Relaxed point defects in Sr12Ag12Pd12Zn8Ga (Pm-3m)

Each is one defect in a periodic cell, named by the atoms that it adds and removes. Nearby atoms may have rearranged, and its site needn't be the most stable one. Unless it was free, the lattice is the bulk crystal's, which may come from another functional.

One interstitial H atom (Ag12GaHPd12Sr12Zn8), relaxed in r2SCAN with the lattice free:
46
Lattice="9.8934 0 0 0 9.8934 0 0 0 9.8934" pbc="T T T"
Pd 4.95 1.804 1.814
Pd 1.82 4.934 1.814
Pd 8.079 4.934 1.814
Pd 4.95 8.063 1.814
Sr 4.95 4.934 2.181
Zn 2.522 2.506 2.516
Zn 7.377 2.506 2.516
Zn 2.522 7.361 2.516
Zn 7.377 7.361 2.516
Sr 0.003 9.88 3.086
Ag 0.003 3.297 3.307
Ag 0.003 6.57 3.307
Ag 3.313 9.88 3.307
Ag 6.586 9.88 3.307
Pd 1.82 1.804 4.943
Pd 8.079 1.804 4.943
Sr 4.95 2.172 4.943
Sr 2.188 4.934 4.943
H 4.95 4.934 4.943
Sr 7.712 4.934 4.943
Sr 4.95 7.696 4.943
Pd 1.82 8.063 4.943
Pd 8.079 8.063 4.943
Ag 0.003 3.297 6.58
Ag 0.003 6.57 6.58
Ag 3.313 9.88 6.58
Ag 6.586 9.88 6.58
Sr 0.003 9.88 6.8
Zn 2.522 2.506 7.371
Zn 7.377 2.506 7.371
Zn 2.522 7.361 7.371
Zn 7.377 7.361 7.371
Sr 4.95 4.934 7.705
Pd 4.95 1.804 8.073
Pd 1.82 4.934 8.073
Pd 8.079 4.934 8.073
Pd 4.95 8.063 8.073
Sr 0.003 3.077 9.89
Ag 3.313 3.297 9.89
Ag 6.586 3.297 9.89
Ag 3.313 6.57 9.89
Ag 6.586 6.57 9.89
Sr 0.003 6.791 9.89
Ga 0.003 9.88 9.89
Sr 3.093 9.88 9.89
Sr 6.807 9.88 9.89
